Relaxed structures from a DFT study of interstitial H near the interface of Al2O3 on 4H-SiC(0001)

They can include metastable forms and reference structures, such as a clean host or a free molecule. Learned potentials proposed many of the starting structures, and made any amorphous part.

A periodic cell (Al50C75H5O81Si75, charge -1), relaxed in r2SCAN:
286
Lattice="11.0974 0 0 -0.4268 11.0892 0 0.2194 0.2714 24.2736" pbc="T T T"
C 8.163 0.769 0.118
C 10.309 3.058 0.217
C 7.297 3.717 0.207
C 4.267 4.411 0.169
C 6.472 6.627 0.214
C 0.42 8.18 0.199
C 5.573 9.598 0.179
C 0.039 0.063 0.281
C 5.16 1.487 0.305
C 3.412 7.488 0.269
C 8.66 8.885 0.254
C 2.569 10.454 0.269
C 2.196 2.313 0.368
C 1.278 5.214 0.379
C 9.448 5.949 0.42
Si 6.472 0.235 0.796
Si 8.591 2.493 0.783
Si 5.593 3.24 0.832
Si 4.726 6.161 0.754
Si 6.879 8.37 0.784
Si 8.984 10.653 0.848
Si 0.443 1.814 0.871
Si 7.717 5.418 0.891
Si 1.688 6.991 0.862
Si 3.908 9.181 0.888
Si 0.858 9.87 0.871
Si 3.476 1.046 0.969
Si 2.625 4.028 0.995
Si 9.901 7.671 0.979
Si 10.694 4.712 1.053
C 6.463 0.264 2.716
C 8.594 2.488 2.718
C 5.597 3.235 2.741
C 4.73 6.192 2.695
C 6.901 8.404 2.704
C 9.017 10.635 2.747
C 3.467 1.027 2.814
C 0.486 1.771 2.768
C 2.614 3.992 2.841
C 7.727 5.436 2.779
C 1.745 6.936 2.768
C 9.876 7.672 2.832
C 3.884 9.173 2.764
C 0.909 9.894 2.764
C 10.713 4.707 2.88
Si 5.181 7.913 3.346
Si 1.753 0.525 3.409
Si 9.866 1.269 3.386
Si 6.889 1.994 3.358
Si 3.91 2.755 3.429
Si 8.992 4.199 3.426
Si 6.014 4.961 3.378
Si 3.044 5.726 3.408
Si 8.156 7.168 3.397
Si 2.182 8.659 3.4
Si 10.295 9.407 3.406
Si 7.312 10.128 3.368
Si 4.339 10.878 3.403
Si 0.908 3.477 3.455
Si 0.057 6.445 3.453
C 1.767 0.519 5.298
C 9.879 1.264 5.287
C 6.89 1.992 5.267
C 3.91 2.739 5.311
C 0.92 3.472 5.329
C 9.014 4.206 5.31
C 6.026 4.956 5.278
C 3.051 5.702 5.3
C 0.063 6.433 5.325
C 8.164 7.169 5.286
C 5.182 7.908 5.255
C 2.193 8.649 5.289
C 10.304 9.4 5.29
C 7.315 10.124 5.266
C 4.331 10.869 5.289
Si 6.466 0.266 5.907
Si 3.478 1.01 5.926
Si 0.492 1.746 5.935
Si 8.59 2.483 5.922
Si 5.622 3.23 5.918
Si 2.631 3.971 5.938
Si 10.729 4.704 5.939
Si 7.736 5.445 5.917
Si 4.759 6.189 5.916
Si 1.772 6.926 5.934
Si 9.873 7.671 5.917
Si 6.886 8.401 5.904
Si 3.905 9.138 5.907
Si 0.916 9.879 5.92
Si 9.021 10.625 5.908
C 6.463 0.256 7.789
C 3.486 1.005 7.81
C 0.507 1.74 7.818
C 8.595 2.479 7.809
C 5.634 3.227 7.805
C 2.64 3.961 7.824
C 10.739 4.698 7.818
C 7.755 5.444 7.795
C 4.769 6.181 7.803
C 1.776 6.91 7.812
C 9.88 7.668 7.789
C 6.891 8.395 7.785
C 3.904 9.131 7.792
C 0.925 9.864 7.796
C 9.027 10.62 7.786
Si 8.162 0.745 8.428
Si 5.199 1.498 8.439
Si 10.309 2.965 8.436
Si 4.354 4.452 8.444
Si 9.459 5.949 8.435
Si 6.482 6.669 8.443
Si 3.483 7.407 8.439
Si 0.49 8.137 8.437
Si 8.595 8.894 8.427
Si 5.611 9.614 8.437
Si 2.629 10.366 8.44
Si 10.745 11.094 8.424
Si 2.221 2.235 8.469
Si 7.337 3.735 8.457
Si 1.355 5.185 8.454
C 8.149 0.733 10.311
C 5.21 1.503 10.315
C 10.308 2.952 10.316
C 4.368 4.44 10.34
C 9.481 5.962 10.301
C 6.498 6.659 10.32
C 3.476 7.39 10.329
C 0.499 8.118 10.324
C 8.594 8.899 10.3
C 5.599 9.591 10.323
C 2.628 10.363 10.324
C 10.756 11.078 10.298
C 2.24 2.237 10.394
C 7.359 3.749 10.376
C 1.364 5.167 10.352
Si 0.506 1.716 10.904
Si 8.595 2.449 10.885
Si 5.664 3.213 10.941
Si 10.726 4.701 10.929
Si 4.798 6.184 10.927
Si 3.89 9.107 10.942
Si 0.929 9.836 10.932
Si 9.027 10.615 10.898
Si 6.438 0.218 10.96
Si 3.525 0.983 11.005
Si 2.663 3.976 10.97
Si 7.817 5.504 11.034
Si 1.773 6.887 10.954
Si 9.875 7.685 10.956
Si 6.892 8.382 10.978
H 0.502 1.656 12.379
H 4.79 6.186 12.411
O 8.536 2.346 12.54
O 10.659 4.713 12.514
O 9.126 10.709 12.523
O 6.245 0.148 12.566
O 3.667 0.911 12.631
O 5.71 3.221 12.631
O 2.84 4.129 12.649
O 1.841 6.876 12.619
O 9.758 7.87 12.602
O 6.92 8.249 12.573
O 3.752 9.155 12.591
O 0.881 9.629 12.565
O 8.039 5.691 12.658
Al 4.278 10.718 13.408
Al 4.273 3.58 13.621
Al 8.125 7.425 13.559
Al 9.723 1.062 13.719
Al 9.497 4.211 13.719
Al 1.961 8.552 13.697
Al 10.172 9.426 13.681
Al 7.213 2.329 13.811
Al 2.517 5.659 13.926
O 10.437 2.683 14.107
O 10.567 11.101 14.354
H 6.023 1.579 14.52
O 7.888 3.807 14.583
O 4.113 5.081 14.61
O 8.694 8.91 14.589
O 2.662 10.115 14.596
O 8.248 0.998 14.69
O 2.751 7.274 14.765
O 0.414 8.737 14.788
Al 1.115 11.073 14.937
O 1.348 4.618 14.999
O 1.95 1.65 15.136
O 4.357 2.775 15.13
Al 0.744 2.861 15.133
O 9.837 5.34 15.066
O 5.096 10.461 15.072
O 7.604 6.838 15.229
Al 7.028 0.229 15.668
Al 7.889 5.163 15.755
Al 0.182 5.543 16.023
Al 3.785 9.66 16.053
Al 8.101 8.453 16.196
Al 4.569 1.559 16.335
Al 4.417 4.334 16.267
Al 2.834 7.203 16.519
Al 0.345 8.651 16.618
O 0.532 10.659 16.65
O 10.883 2.447 16.659
O 6.258 4.423 16.691
O 0.967 6.937 16.715
O 4.509 8.035 16.818
O 7.274 10.086 16.832
O 6.29 1.44 16.854
O 2.299 8.931 16.907
O 3.422 11.175 17.01
O 3.218 5.534 17.233
O 9.655 8.502 17.156
O 8.876 5.117 17.311
Al 0.21 0.976 17.525
O 4.149 2.903 17.481
Al 6.76 2.98 17.674
O 0.332 4.72 17.656
O 7.263 7.493 17.704
Al 9.974 3.619 17.759
Al 1.897 10.488 17.875
O 8.456 2.658 18.061
Al 5.598 7.797 18.189
Al 8.627 6.537 18.338
O 1.806 1.152 18.384
Al 1.877 5.19 18.412
O 9.639 11.282 18.542
O 0.543 9.092 18.643
Al 7.071 10.347 18.621
Al 3.233 2.163 18.733
O 5.51 9.494 18.893
Al 9.866 9.119 18.965
O 10.526 2.705 19.279
O 2.303 3.604 19.292
Al 9.097 1.504 19.375
O 6.167 3.476 19.382
O 9.791 7.286 19.426
O 2.643 10.051 19.394
O 7.322 0.835 19.541
O 5.341 6.473 19.509
O 4.558 1.167 19.565
O 8.152 9.36 19.585
O 8.116 5.547 19.747
O 1.673 6.459 19.695
Al 4.277 10.456 19.702
Al 1.754 8.433 19.823
Al 6.461 5.132 19.93
Al 0.918 2.881 20.133
Al 5.922 2.043 20.439
O 3.376 8.156 20.578
Al 9.401 6.305 20.905
O 10.18 9.715 20.949
O 1.471 1.401 21.042
Al 4.401 6.9 21.04
O 9.582 1.17 21.196
O 0.617 4.217 21.213
Al 1.474 5.828 21.427
Al 8.488 9.2 21.378
Al 11.119 0.28 21.474
O 1.347 9.061 21.525
O 4.5 10.313 21.465
O 4.402 2.583 21.608
O 3.397 5.49 21.609
O 10.98 6.843 21.743
O 8.249 7.416 21.695
O 7.179 2.331 21.804
O 6.426 5.149 21.776
O 5.7 7.871 21.862
O 9.202 4.708 22.022
Al 3.004 9.331 22.034
O 7.248 10.36 21.97
Al 2.962 1.457 22.106
Al 8.24 0.94 22.377
Al 7.626 3.953 22.511
Al -0.036 8.525 22.52
Al 5.742 9.585 22.489
Al 3.918 4.075 22.605
Al 6.867 6.78 22.556
Al 10.797 4.237 22.746
O 2.721 10.969 23.019
O 0.36 0.324 23.13
O 3.493 8.038 23.119
O 9.346 9.134 23.113
O 2.579 2.823 23.171
O 1.207 5.267 23.228
H 5.354 1.752 23.485
H 9.719 6.277 23.607

A periodic cell (Al50C75H5O81Si75, charge -1), relaxed in r2SCAN:
286
Lattice="11.0974 0 0 -0.4268 11.0892 0 0.2194 0.2714 24.2736" pbc="T T T"
C 8.161 0.796 0.116
C 10.312 3.079 0.217
C 7.301 3.747 0.207
C 4.266 4.437 0.167
C 6.466 6.657 0.221
C 0.422 8.212 0.19
C 5.564 9.629 0.172
C 0.043 0.093 0.285
C 5.157 1.521 0.307
C 3.414 7.514 0.278
C 8.657 8.915 0.261
C 2.573 10.477 0.276
C 2.198 2.335 0.365
C 1.277 5.237 0.369
C 9.443 5.983 0.417
Si 6.466 0.268 0.793
Si 8.591 2.522 0.784
Si 5.592 3.274 0.834
Si 4.722 6.19 0.759
Si 6.871 8.404 0.784
Si 8.983 10.686 0.848
Si 0.443 1.842 0.878
Si 7.714 5.452 0.894
Si 1.684 7.02 0.855
Si 3.904 9.212 0.896
Si 0.856 9.9 0.872
Si 3.474 1.075 0.974
Si 2.622 4.057 0.99
Si 10.688 4.744 1.04
Si 9.899 7.704 0.975
C 6.448 0.31 2.714
C 8.581 2.534 2.717
C 5.582 3.282 2.741
C 4.714 6.237 2.699
C 6.884 8.452 2.705
C 9.004 10.682 2.746
C 3.452 1.072 2.818
C 0.473 1.817 2.773
C 2.598 4.036 2.837
C 7.712 5.484 2.779
C 1.727 6.981 2.764
C 9.862 7.72 2.831
C 3.868 9.218 2.769
C 0.893 9.938 2.766
C 10.697 4.754 2.872
Si 1.736 0.572 3.413
Si 9.849 1.317 3.387
Si 6.872 2.044 3.355
Si 3.892 2.803 3.429
Si 8.975 4.25 3.424
Si 5.997 5.01 3.38
Si 3.023 5.774 3.405
Si 8.14 7.219 3.395
Si 5.162 7.963 3.35
Si 2.163 8.706 3.402
Si 10.279 9.455 3.41
Si 7.296 10.178 3.366
Si 4.322 10.926 3.405
Si 0.889 3.527 3.454
Si 0.037 6.493 3.452
C 1.737 0.58 5.301
C 9.846 1.326 5.285
C 6.86 2.058 5.262
C 3.878 2.802 5.311
C 0.887 3.535 5.327
C 8.982 4.272 5.309
C 5.995 5.021 5.278
C 3.017 5.769 5.295
C 0.029 6.497 5.326
C 8.134 7.235 5.285
C 5.15 7.975 5.259
C 2.16 8.712 5.293
C 10.276 9.463 5.298
C 7.288 10.189 5.264
C 4.303 10.933 5.289
Si 6.438 0.336 5.9
Si 3.448 1.073 5.929
Si 0.455 1.809 5.933
Si 8.557 2.55 5.919
Si 5.589 3.296 5.918
Si 2.596 4.042 5.932
Si 10.694 4.769 5.941
Si 7.702 5.514 5.918
Si 4.724 6.257 5.913
Si 1.735 6.991 5.937
Si 9.84 7.737 5.924
Si 6.855 8.468 5.898
Si 3.867 9.208 5.913
Si 0.887 9.945 5.932
Si 8.989 10.69 5.913
C 6.427 0.342 7.777
C 3.443 1.084 7.81
C 0.455 1.813 7.809
C 8.551 2.561 7.803
C 5.591 3.306 7.805
C 2.591 4.048 7.809
C 10.688 4.776 7.82
C 7.704 5.532 7.8
C 4.719 6.264 7.796
C 1.724 6.99 7.814
C 9.833 7.748 7.802
C 6.847 8.478 7.777
C 3.854 9.219 7.803
C 0.885 9.944 7.816
C 8.985 10.698 7.798
Si 8.121 0.835 8.431
Si 5.158 1.576 8.436
Si 2.167 2.324 8.44
Si 10.261 3.042 8.435
Si 4.304 4.536 8.437
Si 9.408 6.029 8.443
Si 6.422 6.764 8.437
Si 3.429 7.488 8.437
Si 8.543 8.976 8.433
Si 5.569 9.708 8.411
Si 10.702 11.172 8.44
Si 7.294 3.82 8.454
Si 1.301 5.266 8.459
Si 0.442 8.22 8.454
Si 2.579 10.463 8.477
C 8.106 0.838 10.316
C 5.171 1.59 10.311
C 2.168 2.345 10.318
C 10.25 3.035 10.313
C 4.31 4.534 10.327
C 9.411 6.051 10.315
C 6.413 6.785 10.326
C 3.406 7.489 10.314
C 0.432 8.211 10.344
C 8.523 8.99 10.326
C 5.551 9.71 10.278
C 10.704 11.161 10.322
C 7.312 3.858 10.364
C 1.289 5.258 10.361
C 2.57 10.489 10.4
Si 0.467 1.813 10.89
Si 8.541 2.555 10.911
Si 5.62 3.313 10.915
Si 10.648 4.776 10.94
Si 4.709 6.277 10.932
Si 6.804 8.509 10.948
Si 3.85 9.219 10.914
Si 8.975 10.716 10.913
Si 6.398 0.318 10.957
Si 3.465 1.165 11.02
Si 2.596 4.058 10.951
Si 7.722 5.624 11.021
Si 1.711 6.976 10.967
Si 9.806 7.767 10.964
Si 0.868 9.916 10.996
H 0.505 1.764 12.363
H 4.698 6.268 12.42
O 10.488 4.731 12.524
O 3.936 9.172 12.522
O 9.058 10.77 12.546
O 6.338 0.156 12.581
O 3.529 1.506 12.595
O 8.469 2.473 12.574
O 5.692 3.264 12.57
O 2.766 4.13 12.613
O 7.796 5.938 12.621
O 1.766 6.925 12.617
O 9.618 7.947 12.614
O 6.714 8.543 12.642
O 0.778 9.646 12.629
Al 5.365 9.719 13.447
Al 4.11 2.933 13.521
Al 8.011 7.51 13.562
Al 9.466 4.046 13.748
Al 10.135 9.41 13.725
Al 9.625 1.034 13.766
Al 6.949 2.436 13.8
Al 1.836 8.378 13.794
Al 2.545 5.36 13.974
O 10.424 2.589 14.148
O 10.521 11.078 14.422
O 7.817 3.838 14.569
H 4.809 8.528 14.591
O 8.561 9.005 14.614
O 2.539 9.9 14.591
O 8.061 1.099 14.655
O 5.314 2.151 14.663
O 3.949 4.392 14.712
O 2.753 6.972 14.774
O 0.278 8.512 14.806
Al 1.163 11.036 14.856
O 2.071 1.631 14.994
O 1.274 4.488 15.006
Al 0.763 2.748 15.14
O 9.814 5.225 15.088
O 7.652 6.847 15.245
O 5.338 10.625 15.16
Al 7.985 5.165 15.743
Al 3.91 9.491 15.794
Al 6.838 11.264 15.876
Al 0.176 5.461 16.026
Al 4.851 1.265 16.102
Al 8.151 8.396 16.252
Al 4.482 4.318 16.387
Al 2.888 7.099 16.534
Al 0.399 8.539 16.642
O 0.605 10.577 16.594
O 10.946 2.309 16.669
O 6.277 4.386 16.751
O 1.012 6.804 16.771
O 2.337 8.796 16.837
O 6.454 1.384 16.943
O 4.539 7.877 16.894
O 3.544 11.011 16.864
O 7.455 10.038 16.969
O 4.126 2.685 17.072
O 9.703 8.401 17.167
O 8.905 5.047 17.337
O 3.287 5.438 17.265
Al 0.29 0.843 17.545
Al 6.86 2.953 17.697
O 0.361 4.619 17.656
O 7.306 7.435 17.735
Al 2.052 10.392 17.721
Al 10.051 3.519 17.777
O 8.538 2.601 18.113
Al 5.638 7.735 18.232
O 1.917 1.041 18.298
Al 1.895 5.148 18.389
Al 8.664 6.467 18.365
Al 3.32 2.084 18.507
O 0.577 8.999 18.621
O 9.714 11.191 18.584
Al 7.133 10.285 18.73
O 5.575 9.441 18.919
Al 9.917 9.043 18.985
O 2.411 3.513 19.177
O 10.634 2.606 19.281
O 2.722 9.962 19.281
Al 9.179 1.437 19.411
O 6.172 3.443 19.363
O 9.832 7.216 19.443
O 4.622 1.156 19.454
O 5.374 6.427 19.541
O 7.39 0.787 19.592
O 8.213 9.28 19.642
Al 4.319 10.44 19.645
O 1.722 6.404 19.679
O 8.142 5.497 19.777
Al 1.808 8.409 19.792
Al 6.487 5.091 19.952
Al 1.045 2.825 20.097
Al 5.939 2.013 20.434
O 3.391 8.117 20.605
Al 9.441 6.271 20.931
O 1.538 1.341 21.015
O 10.223 9.67 20.989
Al 4.433 6.875 21.055
O 9.627 1.129 21.214
O 0.714 4.161 21.188
Al 1.52 5.804 21.414
Al 8.523 9.172 21.428
O 4.511 10.321 21.422
Al 11.175 0.248 21.48
O 1.384 9.096 21.492
O 4.437 2.538 21.597
O 3.434 5.46 21.606
O 11.037 6.836 21.736
O 8.295 7.38 21.736
O 7.213 2.33 21.793
O 6.455 5.132 21.793
O 5.731 7.87 21.856
O 9.267 4.673 22.016
Al 3.032 9.326 22.024
O 7.267 10.346 21.977
Al 2.997 1.431 22.105
Al 8.261 0.931 22.375
Al 7.669 3.945 22.516
Al 0.001 8.533 22.493
Al 5.745 9.592 22.48
Al 3.949 4.05 22.605
Al 6.883 6.775 22.57
Al 10.864 4.186 22.723
O 2.763 10.958 23.027
O 0.406 0.384 23.136
O 3.52 8.05 23.125
O 9.359 9.162 23.128
O 2.608 2.809 23.162
O 1.235 5.25 23.216
H 5.351 1.785 23.487
H 9.718 6.298 23.604

A periodic cell (Al50C75H5O81Si75, charge -1), relaxed in r2SCAN:
286
Lattice="11.0974 0 0 -0.4268 11.0892 0 0.2194 0.2714 24.2736" pbc="T T T"
C 8.165 0.78 0.123
C 10.318 3.061 0.197
C 7.307 3.735 0.196
C 4.273 4.42 0.162
C 6.472 6.639 0.21
C 0.425 8.188 0.199
C 5.572 9.609 0.175
C 0.046 0.071 0.291
C 5.166 1.497 0.306
C 3.42 7.497 0.268
C 8.663 8.895 0.269
C 2.577 10.458 0.272
C 2.205 2.317 0.366
C 1.284 5.215 0.36
C 9.45 5.962 0.413
Si 6.475 0.245 0.797
Si 8.598 2.505 0.774
Si 5.601 3.253 0.824
Si 4.73 6.171 0.751
Si 6.878 8.381 0.783
Si 0.449 1.822 0.869
Si 7.721 5.433 0.887
Si 1.692 6.997 0.85
Si 3.911 9.19 0.892
Si 0.863 9.877 0.873
Si 8.988 10.666 0.852
Si 3.482 1.052 0.97
Si 2.63 4.036 0.987
Si 10.695 4.72 1.029
Si 9.905 7.679 0.98
C 6.462 0.276 2.718
C 8.595 2.504 2.713
C 5.598 3.249 2.736
C 4.73 6.205 2.695
C 6.898 8.418 2.706
C 3.468 1.038 2.816
C 0.486 1.785 2.767
C 2.614 4.005 2.835
C 7.727 5.452 2.776
C 1.745 6.946 2.762
C 9.876 7.685 2.835
C 3.884 9.184 2.768
C 0.909 9.904 2.768
C 9.017 10.649 2.751
C 10.713 4.72 2.865
Si 5.179 7.927 3.349
Si 1.751 0.538 3.407
Si 9.864 1.284 3.384
Si 6.888 2.008 3.353
Si 3.909 2.769 3.422
Si 0.906 3.491 3.446
Si 8.992 4.215 3.418
Si 6.013 4.976 3.375
Si 3.043 5.739 3.402
Si 0.056 6.456 3.447
Si 8.154 7.184 3.396
Si 2.182 8.67 3.401
Si 10.295 9.421 3.409
Si 7.31 10.142 3.37
Si 4.338 10.89 3.405
C 1.759 0.535 5.296
C 9.87 1.281 5.284
C 6.882 2.008 5.265
C 3.902 2.756 5.306
C 0.912 3.488 5.322
C 9.006 4.223 5.306
C 6.019 4.975 5.276
C 3.045 5.72 5.296
C 0.058 6.449 5.324
C 8.157 7.189 5.288
C 5.175 7.928 5.261
C 2.188 8.666 5.295
C 10.299 9.418 5.296
C 7.309 10.141 5.271
C 4.325 10.885 5.293
Si 6.459 0.283 5.909
Si 3.47 1.027 5.92
Si 0.48 1.763 5.929
Si 8.581 2.5 5.918
Si 5.613 3.248 5.911
Si 2.621 3.99 5.928
Si 10.721 4.719 5.935
Si 7.728 5.465 5.913
Si 4.752 6.209 5.916
Si 1.766 6.942 5.935
Si 9.867 7.688 5.917
Si 6.878 8.42 5.911
Si 3.898 9.158 5.917
Si 0.911 9.898 5.924
Si 9.012 10.644 5.911
C 6.45 0.276 7.795
C 3.47 1.027 7.803
C 0.487 1.758 7.812
C 8.578 2.497 7.805
C 5.618 3.25 7.797
C 2.623 3.984 7.812
C 10.725 4.713 7.814
C 7.742 5.467 7.792
C 4.756 6.207 7.806
C 1.769 6.93 7.815
C 9.872 7.687 7.791
C 6.877 8.416 7.798
C 3.895 9.157 7.813
C 0.917 9.889 7.806
C 9.012 10.643 7.795
Si 8.143 0.769 8.44
Si 5.183 1.521 8.425
Si 2.199 2.259 8.445
Si 10.288 2.98 8.435
Si 7.322 3.757 8.445
Si 4.335 4.479 8.433
Si 9.447 5.964 8.431
Si 0.484 8.158 8.437
Si 8.585 8.914 8.429
Si 10.728 11.115 8.43
Si 1.338 5.205 8.451
Si 6.469 6.689 8.451
Si 3.473 7.432 8.453
Si 5.603 9.64 8.461
Si 2.618 10.397 8.453
C 8.117 0.758 10.335
C 5.183 1.533 10.297
C 10.274 2.962 10.314
C 4.337 4.472 10.323
C 9.469 5.975 10.296
C 6.481 6.678 10.337
C 0.497 8.142 10.32
C 8.586 8.917 10.298
C 10.733 11.099 10.311
C 2.204 2.267 10.354
C 7.335 3.775 10.35
C 1.338 5.188 10.352
C 3.464 7.424 10.352
C 5.594 9.623 10.368
C 2.618 10.41 10.361
Si 0.481 1.743 10.906
Si 8.554 2.478 10.907
Si 5.638 3.253 10.909
Si 2.635 3.991 10.946
Si 10.701 4.704 10.936
Si 4.777 6.2 10.944
Si 9.873 7.696 10.933
Si 0.909 9.859 10.939
Si 9 10.633 10.906
Si 6.4 0.264 10.992
Si 3.494 1.06 10.97
Si 7.805 5.51 11.027
Si 1.758 6.901 10.964
Si 6.898 8.394 11
Si 3.882 9.145 10.967
H 0.517 1.696 12.379
H 4.749 6.176 12.434
O 10.611 4.637 12.517
O 9.069 10.71 12.533
O 6.133 0.279 12.612
O 3.631 1.168 12.649
O 8.417 2.425 12.563
O 5.641 3.216 12.569
O 2.791 4.028 12.623
O 1.836 6.858 12.627
O 9.796 7.851 12.572
O 6.975 8.243 12.591
O 3.733 9.239 12.623
O 0.874 9.646 12.579
O 8.049 5.641 12.655
Al 4.179 10.835 13.47
Al 4.082 2.998 13.559
Al 9.355 4.112 13.648
Al 8.18 7.394 13.576
Al 2.005 8.484 13.691
Al 10.232 9.404 13.657
Al 9.544 1.018 13.764
Al 6.917 2.367 13.825
Al 2.535 5.446 13.937
O 10.314 2.604 14.12
O 10.486 11.106 14.38
O 7.934 0.967 14.601
O 7.769 3.762 14.614
O 8.876 8.795 14.608
O 2.66 10.145 14.597
O 5.202 2.115 14.653
O 3.946 4.471 14.711
O 2.856 7.109 14.733
O 0.493 8.756 14.783
O 1.996 1.687 14.921
Al 1.063 11.076 14.919
O 1.261 4.561 14.961
O 9.779 5.234 15.019
Al 0.677 2.816 15.063
O 7.604 6.789 15.203
O 4.946 10.736 15.213
H 6.675 9.246 15.292
Al 7.955 5.149 15.737
Al 6.733 10.946 15.739
Al 0.122 5.497 15.988
Al 8.001 8.491 16.139
Al 3.725 9.687 16.114
Al 4.819 1.313 16.189
Al 4.473 4.397 16.396
Al 2.819 7.193 16.492
O 10.905 2.419 16.639
O 0.958 6.897 16.636
Al 0.304 8.602 16.603
O 0.513 10.702 16.645
O 6.264 4.398 16.761
O 4.473 8.084 16.836
O 6.423 1.358 16.918
O 2.246 8.912 16.873
O 4.085 2.767 17.071
O 7.609 10.249 17.098
O 3.378 11.186 17.095
O 3.274 5.557 17.247
O 9.631 8.381 17.18
O 8.954 5.153 17.303
Al 0.192 0.989 17.586
O 0.381 4.7 17.638
Al 6.84 2.92 17.674
O 7.246 7.522 17.674
Al 10.027 3.627 17.775
Al 1.835 10.459 17.904
O 8.525 2.681 18.129
Al 5.607 7.837 18.185
Al 8.71 6.655 18.267
O 1.793 1.151 18.408
Al 1.917 5.162 18.399
Al 3.303 2.088 18.488
O 0.549 9.102 18.633
O 9.715 11.254 18.669
Al 7.115 10.391 18.761
O 5.53 9.542 18.876
Al 9.867 9.156 19.002
O 10.634 2.66 19.247
O 2.433 3.555 19.169
Al 9.154 1.521 19.438
O 6.171 3.485 19.352
O 2.65 10.032 19.391
O 4.597 1.21 19.479
O 5.359 6.486 19.483
O 9.842 7.327 19.457
O 7.364 0.88 19.64
O 8.152 5.614 19.689
O 1.699 6.438 19.666
O 8.162 9.337 19.675
Al 4.276 10.501 19.658
Al 1.763 8.414 19.826
Al 6.512 5.156 19.876
Al 1.063 2.818 20.06
Al 5.934 2.07 20.441
O 3.387 8.135 20.576
Al 9.423 6.312 20.885
O 1.523 1.364 21.046
Al 4.435 6.892 21.02
O 10.209 9.718 20.993
O 9.618 1.209 21.24
O 0.723 4.159 21.165
Al 1.509 5.808 21.407
Al 8.516 9.194 21.44
O 4.509 10.333 21.426
Al 11.148 0.291 21.489
O 1.37 9.049 21.521
O 4.433 2.561 21.61
O 3.431 5.48 21.59
O 6.472 5.167 21.739
O 11.022 6.826 21.735
O 8.294 7.402 21.737
O 7.193 2.361 21.818
O 5.727 7.885 21.839
O 9.258 4.683 21.975
Al 3.027 9.327 22.015
O 7.266 10.371 21.997
Al 2.998 1.439 22.108
Al 8.244 0.961 22.383
Al 7.662 3.975 22.496
Al -0.015 8.519 22.514
Al 5.744 9.601 22.477
Al 3.936 4.064 22.596
Al 6.88 6.788 22.55
Al 10.853 4.185 22.691
O 2.755 10.955 23.024
O 0.397 0.342 23.144
O 3.526 8.052 23.117
O 9.363 9.148 23.136
O 2.606 2.809 23.169
O 1.237 5.239 23.205
H 5.361 1.76 23.486
H 9.723 6.28 23.599
